Relaxed structures: Fm-3m LiBr(100) on Ibam SiS2(010)

2 cells of LiBr(100) on 1 of SiS2(010), with [010] along [001]; the film is strained by +2.5% and +1.5% in the plane and −1.1% along its normal. The learned potential PET-MAD placed the film on the substrate, for up to three pairs of terminations. DFT then relaxed up to 6 Å on each side of the interface, with the rest of the substrate held and the rest of the film rigid, and the same atoms of each slab alone.

The interface (14 Br, 14 Li, 16 S and 8 Si atoms), relaxed in r2SCAN+rVV10:
52
Lattice="5.5245 0 0 0 5.5796 0 0 0 50.4" pbc="T T F"
S 2.76 1.646 7.485
S 5.522 3.941 7.488
Si 1.379 2.792 8.638
Si 4.141 2.793 8.638
S 5.522 1.631 9.774
S 2.759 3.947 9.78
S 2.762 1.167 12.348
S 0 4.412 12.348
Si 1.381 0 13.477
Si 4.143 0 13.477
S 0 1.167 14.605
S 2.762 4.412 14.605
S 2.762 1.623 17.095
S 0 3.957 17.095
Si 1.381 2.79 18.224
Si 4.143 2.79 18.224
S 0 1.623 19.352
S 2.762 3.957 19.352
S 2.818 1.157 21.91
S 0.055 4.419 21.91
Si 1.436 5.579 23.042
Si 4.198 5.576 23.045
S 0.054 1.211 24.131
S 2.818 4.363 24.129
Br 2.826 1.441 26.743
Br 0.067 4.134 26.742
Li 0.071 1.324 26.885
Li 2.826 4.268 26.88
Li 2.834 1.418 29.392
Li 0.071 4.167 29.388
Br 0.07 1.382 29.461
Br 2.835 4.193 29.461
Li 0.075 1.393 32.117
Br 2.837 1.393 32.117
Br 0.075 4.183 32.117
Li 2.837 4.183 32.117
Br 0.075 1.393 34.808
Li 2.837 1.393 34.808
Li 0.075 4.183 34.808
Br 2.837 4.183 34.808
Li 0.075 1.393 37.499
Br 2.837 1.393 37.499
Br 0.075 4.183 37.499
Li 2.837 4.183 37.499
Br 0.075 1.391 40.15
Br 2.837 4.18 40.15
Li 2.85 1.403 40.23
Li 0.088 4.192 40.23
Li 0.076 1.398 42.694
Li 2.838 4.187 42.694
Br 2.838 1.392 42.915
Br 0.076 4.182 42.915

The strained slab of Fm-3m LiBr(100) alone (14 Br and 14 Li atoms), relaxed in r2SCAN+rVV10:
28
Lattice="5.5245 0 0 0 5.5796 0 0 0 30.24" pbc="T T F"
Br 2.838 1.392 7.013
Br 0.075 4.182 7.013
Li 0.074 1.394 7.234
Li 2.836 4.183 7.234
Li 2.837 1.394 9.698
Li 0.075 4.184 9.698
Br 0.076 1.392 9.779
Br 2.838 4.182 9.779
Li 0.075 1.393 12.428
Br 2.837 1.393 12.428
Br 0.075 4.183 12.428
Li 2.837 4.183 12.428
Br 0.075 1.393 15.12
Li 2.837 1.393 15.12
Li 0.075 4.183 15.12
Br 2.837 4.183 15.12
Li 0.075 1.393 17.811
Br 2.837 1.393 17.811
Br 0.075 4.183 17.811
Li 2.837 4.183 17.811
Br 0.075 1.391 20.461
Li 2.85 1.403 20.542
Li 0.088 4.192 20.542
Br 2.837 4.18 20.461
Li 0.076 1.398 23.006
Li 2.838 4.187 23.006
Br 2.838 1.392 23.227
Br 0.076 4.182 23.227
